Relaxed structures from a DFT study of the ligand transfer F* + TiCl4 → Cl* + TiFCl3, which hands Cl to a top Ga atom (originally bonded to 3 F and 2 O; already with 1 Cl in place of as many F) on fluorinated β-Ga2O3(010), with 11.6 F per nm²

They can include metastable forms and reference structures, such as a clean host or a free molecule. Learned potentials proposed many of the starting structures, and made any amorphous part.

A slab (Cl5F31Ga48O56Ti), relaxed in r2SCAN+rVV10 with the first 48 atoms held:
141
Lattice="11.595 0 0 -2.9132 11.8541 0 0 0 27.5" pbc="T T F"
F 0.421 1.846 6.002
F 6.207 1.847 6.006
F 2.45 10.017 6.001
F 8.243 10.016 6
F 1.438 5.93 6.186
F 7.235 5.929 6.186
F 4.337 5.929 6.371
F 10.134 5.93 6.371
Ga 0.072 5.023 7.224
Ga 5.868 5.022 7.224
Ga 2.802 6.839 7.224
Ga 8.6 6.838 7.224
F 1.545 0.019 7.572
F 7.342 0.02 7.572
Ga 1.18 1.976 7.566
Ga 6.975 1.976 7.567
O 1.456 3.825 7.609
F 4.438 3.794 7.647
O 7.253 3.825 7.608
F 10.237 3.793 7.646
O 1.418 8.035 7.608
O 7.216 8.034 7.609
F -1.565 8.067 7.646
F 4.232 8.066 7.645
Ga 1.692 9.885 7.566
Ga 7.489 9.884 7.566
F 1.327 11.842 7.574
F 7.126 11.844 7.573
O 0.003 5.939 8.832
O 2.871 5.923 8.832
O 5.801 5.938 8.832
O 8.669 5.922 8.832
O 2.711 2.022 8.922
O 8.508 2.022 8.923
Ga 2.882 4.02 8.894
Ga 8.68 4.019 8.893
Ga -0.009 7.841 8.893
Ga 5.79 7.84 8.894
O 0.161 9.838 8.921
O 5.959 9.839 8.92
Ga 4.268 1.071 9.055
Ga 10.066 1.071 9.054
O 0.104 1.823 9.086
O 5.9 1.823 9.087
O 2.77 10.037 9.085
O 8.567 10.038 9.085
Ga -1.396 10.79 9.053
Ga 4.402 10.79 9.053
Ga -0.037 4.847 10.32
Ga 5.76 4.85 10.328
Ga 2.909 7.018 10.314
Ga 8.71 7.008 10.323
O 4.154 3.97 10.383
O 9.953 3.967 10.375
O -1.286 7.897 10.372
O 4.52 7.889 10.374
O 7.332 3.843 10.472
O 1.538 3.85 10.471
O 1.336 8.019 10.467
O 7.135 8.008 10.469
O 4.264 0.068 10.596
O 10.062 0.06 10.585
Ga 1.342 1.863 10.56
Ga 7.136 1.851 10.564
Ga 1.531 10.01 10.56
Ga 7.331 10.003 10.561
O -1.389 11.805 10.582
O 4.407 11.793 10.594
Ga 2.983 4.086 11.906
Ga 8.771 4.069 11.89
O 0.052 5.881 11.853
O 5.851 5.85 11.883
O 2.804 6.002 11.855
O 8.602 5.982 11.86
Ga -0.114 7.795 11.889
Ga 5.704 7.772 11.887
O 2.789 2.086 11.993
O 8.585 2.078 11.987
O 0.084 9.785 11.983
O 5.891 9.777 11.988
Ga 4.361 1.082 12.147
Ga 10.16 1.077 12.128
O 5.972 1.949 12.09
O 0.167 1.962 12.075
O 2.7 9.911 12.076
O 8.512 9.899 12.071
Ga -1.485 10.788 12.125
Ga 4.314 10.771 12.141
O 4.463 7.775 13.35
O 4.159 4.133 13.423
O 10.001 4.113 13.37
Ga 5.814 4.823 13.418
Ga 0.029 4.876 13.386
Ga 2.825 7.043 13.363
Ga 8.617 6.982 13.398
O -1.351 7.748 13.368
O 1.583 3.926 13.501
O 7.392 3.897 13.548
O 7.07 7.947 13.511
O 1.256 7.963 13.518
O 1.467 0.019 13.617
Ga 1.449 1.92 13.551
Ga 7.252 1.893 13.57
Ga 7.242 9.938 13.552
Ga 1.432 9.957 13.565
O 7.226 11.843 13.618
O 4.325 0.006 13.655
O 4.369 11.839 13.652
F 5.702 2.085 14.799
O 8.679 2.095 14.847
F -0.094 2.156 14.804
F 3.01 9.722 14.759
F 8.787 9.706 14.805
O 0.006 9.76 14.85
O 2.871 2.148 14.855
Ga 8.924 3.948 14.89
Ga 2.985 4.017 14.939
F 8.599 5.916 14.888
F 0.106 5.961 14.861
F 2.872 6.001 14.867
F 5.947 5.964 14.858
Ga -0.27 7.913 14.882
Ga 5.537 7.878 14.871
O 5.853 9.713 14.88
Ga 10.094 0.923 15.221
Ga -1.399 10.943 15.221
Ga 4.195 0.933 15.257
Ga 4.506 10.915 15.256
F 0.015 0.005 16.073
F 4.479 4.157 16.161
F 2.784 0.03 16.279
F 5.931 11.831 16.28
F 4.738 7.694 16.424
F 9.685 4.082 16.454
F -1 7.765 16.459
Cl 2.908 11.804 16.689
Cl 1.835 4.282 16.927
Ti 4.055 4.321 18.068
Cl 6.101 5.045 18.34
Cl 4.104 2.223 18.658
Cl 3.072 5.425 19.672

A slab (Cl5F31Ga48O56Ti), relaxed in r2SCAN+rVV10 with the first 48 atoms held:
141
Lattice="11.595 0 0 -2.9132 11.8541 0 0 0 27.5" pbc="T T F"
F 0.421 1.846 6.002
F 6.207 1.847 6.006
F 2.45 10.017 6.001
F 8.243 10.016 6
F 1.438 5.93 6.186
F 7.235 5.929 6.186
F 4.337 5.929 6.371
F 10.134 5.93 6.371
Ga 0.072 5.023 7.224
Ga 5.868 5.022 7.224
Ga 2.802 6.839 7.224
Ga 8.6 6.838 7.224
F 1.545 0.019 7.572
F 7.342 0.02 7.572
Ga 1.18 1.976 7.566
Ga 6.975 1.976 7.567
O 1.456 3.825 7.609
F 4.438 3.794 7.647
O 7.253 3.825 7.608
F 10.237 3.793 7.646
O 1.418 8.035 7.608
O 7.216 8.034 7.609
F -1.565 8.067 7.646
F 4.232 8.066 7.645
Ga 1.692 9.885 7.566
Ga 7.489 9.884 7.566
F 1.327 11.842 7.574
F 7.126 11.844 7.573
O 0.003 5.939 8.832
O 2.871 5.923 8.832
O 5.801 5.938 8.832
O 8.669 5.922 8.832
O 2.711 2.022 8.922
O 8.508 2.022 8.923
Ga 2.882 4.02 8.894
Ga 8.68 4.019 8.893
Ga -0.009 7.841 8.893
Ga 5.79 7.84 8.894
O 0.161 9.838 8.921
O 5.959 9.839 8.92
Ga 4.268 1.071 9.055
Ga 10.066 1.071 9.054
O 0.104 1.823 9.086
O 5.9 1.823 9.087
O 2.77 10.037 9.085
O 8.567 10.038 9.085
Ga -1.396 10.79 9.053
Ga 4.402 10.79 9.053
Ga -0.033 4.843 10.311
Ga 5.761 4.847 10.32
Ga 2.912 7.014 10.322
Ga 8.707 7.013 10.32
O 4.156 3.968 10.373
O 9.959 3.959 10.361
O -1.286 7.899 10.371
O 4.519 7.893 10.377
O 1.537 3.843 10.47
O 7.335 3.84 10.466
O 1.339 8.017 10.468
O 7.139 8.02 10.472
O 4.265 0.065 10.595
O 10.064 0.074 10.607
Ga 7.14 1.846 10.564
Ga 1.336 1.855 10.566
Ga 1.532 10.009 10.56
Ga 7.327 10.017 10.566
O -1.387 11.801 10.582
O 4.41 11.793 10.59
O 0.061 5.876 11.842
Ga 2.984 4.072 11.893
Ga 8.78 4.063 11.86
O 5.868 5.869 11.858
O 2.804 5.989 11.859
O 8.617 5.979 11.857
Ga -0.108 7.788 11.883
Ga 5.701 7.787 11.893
O 2.791 2.08 11.991
O 8.588 2.073 12.007
O 0.084 9.778 11.985
O 5.886 9.784 11.996
Ga 4.363 1.079 12.146
O 5.976 1.944 12.08
O 0.169 1.956 12.087
O 2.699 9.914 12.081
O 8.492 9.933 12.089
Ga -1.484 10.788 12.125
Ga 4.311 10.78 12.138
Ga 10.163 1.063 12.187
O 10.038 4.093 13.326
O 4.215 4.112 13.36
Ga 0.073 4.855 13.362
Ga 5.842 4.854 13.39
Ga 2.818 6.998 13.392
Ga 8.618 6.992 13.388
O -1.348 7.743 13.36
O 4.457 7.728 13.364
O 1.626 3.921 13.51
O 7.409 3.914 13.501
O 7.068 7.934 13.512
O 1.265 7.953 13.522
O 1.477 0.01 13.615
Ga 1.441 1.915 13.565
Ga 7.241 1.895 13.574
Ga 1.428 9.961 13.562
Ga 7.241 9.98 13.584
O 4.352 11.847 13.65
O 4.318 0.011 13.658
O 10.121 0.04 13.729
F 5.685 2.112 14.76
F -0.08 2.156 14.815
Ga 8.926 3.957 14.789
F 0.084 5.953 14.826
F 2.993 9.717 14.778
O 5.83 9.7 14.842
F 8.798 9.655 14.774
O 2.833 2.145 14.879
O 8.636 2.151 14.917
Ga 3.146 3.981 14.904
F 2.801 5.925 14.889
F 5.942 5.934 14.874
F 8.614 5.874 14.887
Ga -0.257 7.906 14.866
Ga 5.547 7.865 14.873
O 0.014 9.746 14.854
Ga -1.393 10.923 15.214
Ga 4.471 10.892 15.237
Ga 4.181 0.944 15.264
Ga 10.081 0.98 15.4
F -2.853 11.759 16.073
F 2.783 0.02 16.274
F 4.214 4.072 16.295
F 10.013 4.193 16.263
F 5.806 11.768 16.263
F -0.978 7.708 16.447
F 4.769 7.741 16.433
Cl 2.848 11.852 16.687
Cl 1.287 4.488 17.183
Cl 10.221 1.772 17.703
Ti -0.662 3.966 18.076
Cl 9.678 5.615 18.741
Cl 0.069 3.352 20.046

A slab (Cl5F31Ga48O56Ti), relaxed in r2SCAN+rVV10 with the first 48 atoms held:
141
Lattice="11.595 0 0 -2.9132 11.8541 0 0 0 27.5" pbc="T T F"
F 0.421 1.846 6.002
F 6.207 1.847 6.006
F 2.45 10.017 6.001
F 8.243 10.016 6
F 1.438 5.93 6.186
F 7.235 5.929 6.186
F 4.337 5.929 6.371
F 10.134 5.93 6.371
Ga 0.072 5.023 7.224
Ga 5.868 5.022 7.224
Ga 2.802 6.839 7.224
Ga 8.6 6.838 7.224
F 1.545 0.019 7.572
F 7.342 0.02 7.572
Ga 1.18 1.976 7.566
Ga 6.975 1.976 7.567
O 1.456 3.825 7.609
F 4.438 3.794 7.647
O 7.253 3.825 7.608
F 10.237 3.793 7.646
O 1.418 8.035 7.608
O 7.216 8.034 7.609
F -1.565 8.067 7.646
F 4.232 8.066 7.645
Ga 1.692 9.885 7.566
Ga 7.489 9.884 7.566
F 1.327 11.842 7.574
F 7.126 11.844 7.573
O 0.003 5.939 8.832
O 2.871 5.923 8.832
O 5.801 5.938 8.832
O 8.669 5.922 8.832
O 2.711 2.022 8.922
O 8.508 2.022 8.923
Ga 2.882 4.02 8.894
Ga 8.68 4.019 8.893
Ga -0.009 7.841 8.893
Ga 5.79 7.84 8.894
O 0.161 9.838 8.921
O 5.959 9.839 8.92
Ga 4.268 1.071 9.055
Ga 10.066 1.071 9.054
O 0.104 1.823 9.086
O 5.9 1.823 9.087
O 2.77 10.037 9.085
O 8.567 10.038 9.085
Ga -1.396 10.79 9.053
Ga 4.402 10.79 9.053
Ga 5.767 4.84 10.311
Ga -0.04 4.85 10.322
Ga 2.908 7.018 10.317
Ga 8.711 7.008 10.325
O 4.161 3.962 10.363
O 9.954 3.964 10.372
O -1.281 7.893 10.376
O 4.514 7.896 10.372
O 1.539 3.849 10.463
O 7.33 3.832 10.476
O 1.342 8.025 10.473
O 7.136 8.01 10.465
O 4.263 0.083 10.615
O 10.066 0.056 10.583
Ga 7.13 1.846 10.577
Ga 1.345 1.856 10.556
Ga 1.531 10.023 10.569
Ga 7.328 10.002 10.555
O -1.39 11.804 10.58
O 4.412 11.792 10.595
O 5.863 5.864 11.847
Ga 2.98 4.079 11.86
Ga 8.783 4.056 11.896
O 0.065 5.878 11.856
O 2.817 5.994 11.86
O 8.603 5.973 11.857
Ga -0.1 7.797 11.894
Ga 5.697 7.777 11.881
O 2.791 2.082 12.004
O 8.587 2.07 11.991
O 0.089 9.79 11.99
O 5.885 9.774 11.988
Ga 10.162 1.078 12.122
O 5.977 1.923 12.119
O 0.167 1.969 12.065
O 8.512 9.89 12.064
O 2.686 9.957 12.093
Ga -1.484 10.782 12.116
Ga 4.36 1.063 12.203
Ga 4.316 10.787 12.153
O 4.239 4.092 13.327
O 10.008 4.111 13.367
Ga 5.875 4.839 13.367
Ga 0.032 4.875 13.394
Ga 2.814 7.023 13.383
Ga 8.624 6.972 13.395
O -1.344 7.73 13.366
O 4.457 7.741 13.355
Ga 1.437 1.917 13.543
O 1.606 3.938 13.486
O 7.416 3.887 13.534
O 7.07 7.929 13.501
O 1.261 7.957 13.519
Ga 7.246 9.939 13.539
O 1.464 0.015 13.604
Ga 7.249 1.889 13.601
Ga 1.441 9.993 13.601
O 7.233 11.845 13.61
O 4.383 11.838 13.674
O 4.31 0.054 13.764
F 3.02 9.679 14.722
F -0.086 2.149 14.783
Ga 3.113 3.995 14.784
F 5.897 5.942 14.831
O -0.002 9.741 14.84
F 8.781 9.683 14.79
F 5.689 2.094 14.874
O 8.68 2.102 14.873
O 2.801 2.189 14.902
Ga 8.947 3.948 14.92
F 2.799 5.904 14.879
F 8.596 5.905 14.891
F 0.136 5.954 14.873
Ga -0.262 7.899 14.879
Ga 5.556 7.875 14.857
O 5.871 9.707 14.859
Ga 10.103 0.923 15.217
Ga -1.413 10.919 15.195
Ga 4.531 10.891 15.272
Ga 4.166 1.001 15.418
F -2.889 11.851 16.054
F 4.219 4.261 16.233
F 10.026 4.076 16.298
F -0.173 11.826 16.273
F 5.99 11.816 16.281
F 4.793 7.723 16.424
F -1.009 7.752 16.45
Cl 3.018 11.652 16.727
Cl 7.073 4.258 17.111
Cl 3.949 1.966 17.785
Ti 5.095 3.953 18.075
Cl 4.026 5.715 18.751
Cl 5.856 3.276 20.011
